Relaxed structures: Pnma TlAgTe(100) on R-3 MgPdF6(01-12)

2 cells of TlAgTe(100) on 3 of MgPdF6(01-12), with [010] along [2-1-10]; the film is strained by +1.7% and −0.4% in the plane and −0.8% along its normal. The learned potential PET-MAD placed the film on the substrate, for up to three pairs of terminations. DFT then relaxed up to 6 Å on each side of the interface, with the rest of the substrate held and the rest of the film rigid, and the same atoms of each slab alone.

The interface (24 Ag, 108 F, 18 Mg, 18 Pd, 24 Te and 24 Tl atoms), relaxed in r2SCAN+rVV10:
216
Lattice="4.859 0 0 0 15.9259 0 0 0 61.44" pbc="T T F"
F 4.172 2.333 6.599
F 4.172 7.641 6.599
F 4.172 12.95 6.599
F 0.878 0.51 7.781
F 1.552 3.158 7.784
F 0.878 5.818 7.781
F 1.552 8.466 7.784
F 0.878 11.127 7.781
F 1.552 13.775 7.784
Pd 0.008 2.142 8.315
Pd 0.008 7.451 8.315
Pd 0.008 12.759 8.315
Mg 2.35 4.762 8.532
Mg 2.35 10.07 8.532
Mg 2.35 15.379 8.532
F 3.323 1.123 8.823
F 4.024 3.791 8.832
F 3.323 6.431 8.823
F 4.024 9.099 8.832
F 3.323 11.74 8.823
F 4.024 14.408 8.832
F 0.721 1.931 10.133
F 0.721 7.24 10.133
F 0.721 12.548 10.133
F 1.63 4.591 10.301
F 1.63 9.9 10.301
F 1.63 15.209 10.301
F 3.959 0.047 11.437
F 3.959 5.355 11.437
F 3.959 10.664 11.437
F 3.241 2.742 11.46
F 3.241 8.05 11.46
F 3.241 13.359 11.46
Mg 0.004 1.725 11.978
Pd 2.421 4.377 12.032
Mg 0.004 7.033 11.978
Pd 2.421 9.686 12.032
Mg 0.004 12.342 11.978
Pd 2.421 14.995 12.032
F 1.609 0.714 12.557
F 0.874 3.404 12.571
F 1.609 6.023 12.557
F 0.874 8.713 12.571
F 1.609 11.332 12.557
F 0.874 14.021 12.571
F 4.123 1.514 13.841
F 3.165 4.155 13.777
F 4.123 6.822 13.841
F 3.165 9.463 13.777
F 4.123 12.131 13.841
F 3.165 14.772 13.777
F 1.556 2.265 15.048
F 1.556 7.573 15.048
F 1.556 12.882 15.048
F 0.82 4.954 15.062
F 0.82 10.263 15.062
F 0.82 15.572 15.062
Pd 0 1.292 15.596
Mg 2.429 3.946 15.596
Pd 0 6.6 15.596
Mg 2.429 9.255 15.596
Pd 0 11.909 15.596
Mg 2.429 14.563 15.596
F 3.303 0.319 16.144
F 4.039 2.938 16.129
F 3.303 5.628 16.144
F 4.039 8.247 16.129
F 3.303 10.936 16.144
F 4.039 13.555 16.129
F 0.736 1.07 17.35
F 0.736 6.379 17.35
F 0.736 11.687 17.35
F 1.694 3.738 17.414
F 1.694 9.046 17.414
F 1.694 14.355 17.414
F 3.25 1.869 18.634
F 3.986 4.488 18.62
F 3.25 7.178 18.634
F 3.986 9.797 18.62
F 3.25 12.487 18.634
F 3.986 15.106 18.62
Mg 0 0.861 19.168
Pd 2.429 3.516 19.168
Mg 0 6.17 19.168
Pd 2.429 8.824 19.168
Mg 0 11.479 19.168
Pd 2.429 14.133 19.168
F 0.874 2.543 19.716
F 1.609 5.162 19.702
F 0.874 7.851 19.716
F 1.609 10.47 19.702
F 0.874 13.16 19.716
F 1.609 15.779 19.702
F 3.165 3.294 20.922
F 3.165 8.602 20.922
F 3.165 13.911 20.922
F 4.123 0.653 20.986
F 4.123 5.961 20.986
F 4.123 11.27 20.986
F 1.556 1.403 22.192
F 0.82 4.093 22.207
F 1.556 6.712 22.192
F 0.82 9.402 22.207
F 1.556 12.021 22.192
F 0.82 14.71 22.207
Pd 4.858 0.425 22.737
Pd 0.006 5.738 22.723
Pd 0.003 11.045 22.73
Mg 2.422 3.076 22.782
Mg 2.41 8.387 22.805
Mg 2.406 13.692 22.822
F 4.034 2.055 23.311
F 3.337 4.745 23.334
F 4.031 7.367 23.303
F 4.03 12.671 23.324
F 3.321 15.362 23.341
F 3.33 10.056 23.354
F 0.814 5.519 24.436
F 0.745 0.188 24.488
F 0.795 10.839 24.466
F 1.672 2.857 24.611
F 1.614 8.199 24.632
F 1.683 13.445 24.712
F 3.104 6.21 25.901
F 3.061 0.872 25.961
F 3.913 3.622 26.07
Mg 4.783 5.316 26.091
F 3.792 8.955 26.068
Mg 4.795 10.605 26.124
F 3.832 14.223 26.132
F 3.091 11.516 26.187
Mg 4.753 15.908 26.198
Pd 2.235 2.596 26.442
Pd 2.214 7.883 26.476
Pd 2.216 13.246 26.588
F 0.574 1.575 27.041
F 1.382 4.325 26.985
F 0.633 6.863 26.987
F 1.248 9.554 27.115
F 0.651 12.151 27.09
F 1.321 14.911 27.103
F 2.736 2.373 28.279
F 2.841 7.61 28.287
F 2.743 13.11 28.439
Tl 2.855 10.356 28.994
Tl 0.112 3.329 29.08
Ag 2.585 14.711 30.389
Te 0.161 0.139 30.494
Ag 2.706 6.783 30.579
Te 0.269 8.194 30.693
Te 2.609 4.205 31.726
Te 2.637 12.229 31.759
Ag 0.218 10.721 31.919
Ag 0.188 2.526 32.041
Tl 2.617 0.774 33.036
Tl 2.651 8.8 33.189
Tl 0.198 5.986 33.296
Tl 0.198 14.039 33.28
Ag 2.623 4.11 34.722
Ag 2.623 12.073 34.722
Te 0.194 2.632 34.928
Te 0.194 10.595 34.928
Te 2.623 6.612 36.005
Te 2.623 14.575 36.005
Ag 0.194 0.128 36.208
Ag 0.194 8.091 36.208
Tl 2.623 2.067 37.53
Tl 2.623 10.03 37.53
Tl 0.198 4.894 37.729
Tl 0.198 12.857 37.729
Ag 2.625 6.824 39.052
Ag 2.625 14.787 39.052
Te 0.195 0.339 39.252
Te 0.195 8.302 39.252
Te 2.625 4.321 40.335
Te 2.625 12.284 40.335
Ag 0.196 2.841 40.536
Ag 0.196 10.804 40.536
Tl 2.625 0.904 41.864
Tl 2.625 8.867 41.864
Tl 0.191 6.042 42.052
Tl 0.191 14.005 42.052
Ag 2.623 4.11 43.375
Ag 2.623 12.073 43.375
Te 0.194 2.632 43.581
Te 0.194 10.595 43.581
Te 2.623 6.612 44.658
Te 2.623 14.575 44.658
Ag 0.194 0.128 44.861
Ag 0.194 8.091 44.861
Tl 2.623 2.067 46.183
Tl 2.623 10.03 46.183
Tl 0.198 4.894 46.382
Tl 0.198 12.857 46.382
Ag 2.625 6.824 47.705
Ag 2.625 14.787 47.705
Te 0.195 0.339 47.905
Te 0.195 8.302 47.905
Te 2.625 4.321 48.988
Te 2.625 12.284 48.988
Ag 0.196 2.841 49.189
Ag 0.196 10.804 49.189
Tl 2.627 0.927 50.563
Tl 0.196 6.01 50.574
Tl 2.627 8.89 50.563
Tl 0.196 13.973 50.574
Ag 2.622 4.133 52.053
Ag 2.622 12.096 52.053
Te 0.193 2.639 52.247
Te 0.193 10.602 52.247
Ag 0.2 7.958 53.066
Ag 0.2 15.921 53.066
Te 2.627 6.593 53.435
Te 2.627 14.556 53.435
Tl 0.2 4.717 54.749
Tl 0.2 12.68 54.749

The strained slab of Pnma TlAgTe(100) alone (24 Ag, 24 Te and 24 Tl atoms), relaxed in r2SCAN+rVV10:
72
Lattice="4.859 0 0 0 15.9259 0 0 0 40.32" pbc="T T F"
Tl 2.643 2.179 7.367
Tl 2.643 10.142 7.367
Te 0.211 0.304 8.682
Te 0.211 8.267 8.682
Ag 2.642 6.902 9.052
Ag 2.642 14.865 9.052
Te 2.637 4.257 9.869
Te 2.637 12.22 9.869
Ag 0.207 2.764 10.065
Ag 0.207 10.726 10.065
Tl 2.639 0.888 11.544
Tl 2.639 8.851 11.544
Tl 0.211 5.97 11.553
Tl 0.211 13.933 11.553
Ag 2.638 4.056 12.926
Ag 2.638 12.019 12.926
Te 0.209 2.578 13.132
Te 0.209 10.54 13.132
Te 2.638 6.558 14.209
Te 2.638 14.521 14.209
Ag 0.209 0.074 14.412
Ag 0.209 8.037 14.412
Tl 2.639 2.013 15.734
Tl 2.639 9.975 15.734
Tl 0.213 4.84 15.933
Tl 0.213 12.803 15.933
Ag 2.64 6.77 17.256
Ag 2.64 14.733 17.256
Te 0.21 0.285 17.456
Te 0.21 8.248 17.456
Te 2.64 4.266 18.539
Te 2.64 12.229 18.539
Ag 0.211 2.786 18.74
Ag 0.211 10.749 18.74
Tl 2.64 0.85 20.068
Tl 2.64 8.813 20.068
Tl 0.206 5.988 20.256
Tl 0.206 13.951 20.256
Ag 2.638 4.056 21.579
Ag 2.638 12.019 21.579
Te 0.209 2.578 21.785
Te 0.209 10.54 21.785
Te 2.638 6.558 22.862
Te 2.638 14.521 22.862
Ag 0.209 0.074 23.066
Ag 0.209 8.037 23.066
Tl 2.639 2.013 24.387
Tl 2.639 9.975 24.387
Tl 0.213 4.84 24.586
Tl 0.213 12.803 24.586
Ag 2.64 6.77 25.909
Ag 2.64 14.733 25.909
Te 0.21 0.285 26.109
Te 0.21 8.248 26.109
Te 2.64 4.266 27.192
Te 2.64 12.229 27.192
Ag 0.211 2.786 27.393
Ag 0.211 10.749 27.393
Tl 2.642 0.873 28.767
Tl 0.211 5.956 28.777
Tl 2.642 8.835 28.767
Tl 0.211 13.919 28.777
Ag 2.637 4.079 30.257
Ag 2.637 12.042 30.257
Te 0.208 2.585 30.451
Te 0.208 10.548 30.451
Ag 0.215 7.904 31.27
Ag 0.215 15.867 31.27
Te 2.643 6.539 31.639
Te 2.643 14.501 31.639
Tl 0.215 4.663 32.953
Tl 0.215 12.625 32.953

The interface (24 Ag, 108 F, 18 Mg, 18 Pd, 24 Te and 24 Tl atoms), relaxed in r2SCAN+rVV10:
216
Lattice="4.859 0 0 0 15.9259 0 0 0 61.44" pbc="T T F"
F 4.172 2.333 6.722
F 4.172 7.641 6.722
F 4.172 12.95 6.722
F 0.878 0.51 7.905
F 1.552 3.158 7.908
F 0.878 5.818 7.905
F 1.552 8.466 7.908
F 0.878 11.127 7.905
F 1.552 13.775 7.908
Pd 0.008 2.142 8.439
Pd 0.008 7.451 8.439
Pd 0.008 12.759 8.439
Mg 2.35 4.762 8.656
Mg 2.35 10.07 8.656
Mg 2.35 15.379 8.656
F 3.323 1.123 8.947
F 3.323 6.431 8.947
F 3.323 11.74 8.947
F 4.024 3.791 8.956
F 4.024 9.099 8.956
F 4.024 14.408 8.956
F 0.721 1.931 10.257
F 0.721 7.24 10.257
F 0.721 12.548 10.257
F 1.63 4.591 10.425
F 1.63 9.9 10.425
F 1.63 15.209 10.425
F 3.959 0.047 11.561
F 3.241 2.742 11.584
F 3.959 5.355 11.561
F 3.241 8.05 11.584
F 3.959 10.664 11.561
F 3.241 13.359 11.584
Mg 0.004 1.725 12.102
Mg 0.004 7.033 12.102
Mg 0.004 12.342 12.102
Pd 2.421 4.377 12.156
Pd 2.421 9.686 12.156
Pd 2.421 14.995 12.156
F 1.609 0.714 12.681
F 0.874 3.404 12.695
F 1.609 6.023 12.681
F 0.874 8.713 12.695
F 1.609 11.332 12.681
F 0.874 14.021 12.695
F 3.165 4.155 13.901
F 3.165 9.463 13.901
F 3.165 14.772 13.901
F 4.123 1.514 13.965
F 4.123 6.822 13.965
F 4.123 12.131 13.965
F 1.556 2.265 15.171
F 0.82 4.954 15.186
F 1.556 7.573 15.171
F 0.82 10.263 15.186
F 1.556 12.882 15.171
F 0.82 15.572 15.186
Pd 0 1.292 15.719
Mg 2.429 3.946 15.719
Pd 0 6.6 15.719
Mg 2.429 9.255 15.719
Pd 0 11.909 15.719
Mg 2.429 14.563 15.719
F 3.303 0.319 16.267
F 4.039 2.938 16.253
F 3.303 5.628 16.267
F 4.039 8.247 16.253
F 3.303 10.936 16.267
F 4.039 13.555 16.253
F 0.736 1.07 17.474
F 1.694 3.738 17.538
F 0.736 6.379 17.474
F 1.694 9.046 17.538
F 0.736 11.687 17.474
F 1.694 14.355 17.538
F 3.986 4.488 18.744
F 3.986 9.797 18.744
F 3.986 15.106 18.744
F 3.25 1.869 18.758
F 3.25 7.178 18.758
F 3.25 12.487 18.758
Mg 0 0.861 19.292
Pd 2.429 3.516 19.292
Mg 0 6.17 19.292
Pd 2.429 8.824 19.292
Mg 0 11.479 19.292
Pd 2.429 14.133 19.292
F 0.874 2.543 19.84
F 1.609 5.162 19.826
F 0.874 7.851 19.84
F 1.609 10.47 19.826
F 0.874 13.16 19.84
F 1.609 15.779 19.826
F 3.165 3.294 21.046
F 3.165 8.602 21.046
F 3.165 13.911 21.046
F 4.123 0.653 21.11
F 4.123 5.961 21.11
F 4.123 11.27 21.11
F 1.556 1.403 22.316
F 0.82 4.093 22.331
F 1.556 6.712 22.316
F 0.82 9.402 22.331
F 1.556 12.021 22.316
F 0.82 14.71 22.331
Pd 0.006 5.738 22.847
Pd 4.858 0.425 22.861
Mg 2.422 3.076 22.905
Mg 2.41 8.387 22.928
Pd 0.003 11.045 22.854
Mg 2.406 13.692 22.946
F 4.034 2.055 23.435
F 4.031 7.367 23.427
F 4.03 12.671 23.448
F 3.337 4.744 23.458
F 3.331 10.056 23.478
F 3.32 15.362 23.465
F 0.744 0.187 24.611
F 0.814 5.518 24.559
F 0.796 10.838 24.589
F 1.672 2.856 24.734
F 1.613 8.199 24.755
F 1.682 13.445 24.835
F 3.103 6.209 26.022
F 3.06 0.87 26.085
F 3.912 3.62 26.193
Mg 4.782 5.314 26.213
F 3.791 8.953 26.19
Mg 4.794 10.602 26.246
F 3.09 11.514 26.309
F 3.831 14.221 26.254
Mg 4.753 15.906 26.321
Pd 2.234 2.594 26.565
Pd 2.213 7.881 26.599
Pd 2.215 13.243 26.711
F 1.381 4.323 27.108
F 0.632 6.861 27.11
F 0.573 1.573 27.164
F 1.247 9.552 27.238
F 0.65 12.148 27.212
F 1.32 14.909 27.227
F 2.734 2.37 28.403
F 2.84 7.606 28.409
F 2.743 13.106 28.561
Tl 2.858 10.352 29.115
Tl 0.11 3.328 29.203
Ag 2.586 14.708 30.509
Te 0.162 0.135 30.612
Ag 2.708 6.778 30.699
Te 0.271 8.189 30.813
Te 2.61 4.2 31.846
Te 2.64 12.226 31.879
Ag 0.221 10.716 32.04
Ag 0.19 2.521 32.162
Tl 2.619 0.769 33.156
Tl 2.653 8.796 33.309
Tl 0.2 5.981 33.417
Tl 0.2 14.035 33.4
Ag 2.625 4.105 34.842
Ag 2.625 12.068 34.842
Te 0.196 2.627 35.048
Te 0.196 10.59 35.048
Te 2.625 6.607 36.125
Te 2.625 14.57 36.125
Ag 0.196 0.123 36.328
Ag 0.196 8.086 36.328
Tl 2.625 2.062 37.65
Tl 2.625 10.025 37.65
Tl 0.2 4.889 37.849
Tl 0.2 12.852 37.849
Ag 2.627 6.819 39.172
Ag 2.627 14.782 39.172
Te 0.197 0.334 39.372
Te 0.197 8.297 39.372
Te 2.627 4.316 40.455
Te 2.627 12.279 40.455
Ag 0.198 2.836 40.656
Ag 0.198 10.799 40.656
Tl 2.627 0.899 41.984
Tl 2.627 8.862 41.984
Tl 0.193 6.037 42.172
Tl 0.193 14 42.172
Ag 2.625 4.105 43.495
Ag 2.625 12.068 43.495
Te 0.196 2.627 43.702
Te 0.196 10.59 43.702
Te 2.625 6.607 44.778
Te 2.625 14.57 44.778
Ag 0.196 0.123 44.982
Ag 0.196 8.086 44.982
Tl 2.625 2.062 46.304
Tl 2.625 10.025 46.304
Tl 0.2 4.889 46.503
Tl 0.2 12.852 46.503
Ag 2.627 6.819 47.826
Ag 2.627 14.782 47.826
Te 0.197 0.334 48.026
Te 0.197 8.297 48.026
Te 2.627 4.316 49.108
Te 2.627 12.279 49.108
Ag 0.198 2.836 49.31
Ag 0.198 10.799 49.31
Tl 2.63 0.904 50.633
Tl 2.63 8.867 50.633
Tl 0.198 6.017 50.749
Tl 0.198 13.98 50.749
Ag 2.624 4.311 52.116
Ag 2.624 12.274 52.116
Te 0.196 2.732 52.389
Te 0.196 10.695 52.389
Ag 0.196 7.944 53.101
Ag 0.196 15.906 53.101
Te 2.627 6.703 53.58
Te 2.627 14.666 53.58
Tl 2.63 2.015 54.631
Tl 2.63 9.978 54.631

The strained slab of Pnma TlAgTe(100) alone (24 Ag, 24 Te and 24 Tl atoms), relaxed in r2SCAN+rVV10:
72
Lattice="4.859 0 0 0 15.9259 0 0 0 38.4" pbc="T T F"
Tl 0.213 4.919 6.741
Tl 0.212 12.885 6.745
Te 0.207 0.146 7.726
Te 0.208 8.107 7.726
Ag 2.637 6.822 8.159
Ag 2.636 14.785 8.157
Te 2.643 4.102 8.901
Te 2.642 12.065 8.901
Ag 0.215 2.563 9.149
Ag 0.213 10.525 9.147
Tl 2.644 0.839 10.508
Tl 2.643 8.803 10.508
Tl 0.213 5.97 10.641
Tl 0.212 13.933 10.642
Ag 2.641 4.051 11.963
Ag 2.641 12.015 11.963
Te 0.213 2.573 12.17
Te 0.213 10.536 12.17
Te 2.641 6.554 13.246
Te 2.641 14.517 13.246
Ag 0.212 0.07 13.45
Ag 0.212 8.033 13.45
Tl 2.642 2.008 14.772
Tl 2.642 9.971 14.772
Tl 0.216 4.835 14.971
Tl 0.216 12.798 14.971
Ag 2.644 6.766 16.294
Ag 2.644 14.728 16.294
Te 0.214 0.281 16.494
Te 0.214 8.244 16.494
Te 2.644 4.262 17.576
Te 2.644 12.225 17.576
Ag 0.214 2.782 17.778
Ag 0.214 10.745 17.778
Tl 2.643 0.845 19.105
Tl 2.643 8.808 19.105
Tl 0.21 5.984 19.293
Tl 0.21 13.947 19.293
Ag 2.641 4.051 20.617
Ag 2.641 12.015 20.617
Te 0.213 2.573 20.823
Te 0.213 10.536 20.823
Te 2.641 6.554 21.9
Te 2.641 14.517 21.9
Ag 0.212 0.07 22.103
Ag 0.212 8.033 22.103
Tl 2.642 2.008 23.425
Tl 2.642 9.971 23.425
Tl 0.216 4.835 23.624
Tl 0.216 12.798 23.624
Ag 2.644 6.766 24.947
Ag 2.644 14.728 24.947
Te 0.214 0.281 25.147
Te 0.214 8.244 25.147
Te 2.644 4.262 26.23
Te 2.644 12.225 26.23
Ag 0.214 2.782 26.431
Ag 0.214 10.745 26.431
Tl 2.646 0.851 27.755
Tl 2.646 8.814 27.755
Tl 0.215 5.964 27.871
Tl 0.215 13.927 27.871
Ag 2.64 4.257 29.237
Ag 2.64 12.22 29.237
Te 0.212 2.679 29.51
Te 0.212 10.642 29.51
Ag 0.212 7.89 30.222
Ag 0.212 15.853 30.222
Te 2.643 6.65 30.701
Te 2.643 14.613 30.701
Tl 2.646 1.961 31.753
Tl 2.646 9.924 31.753
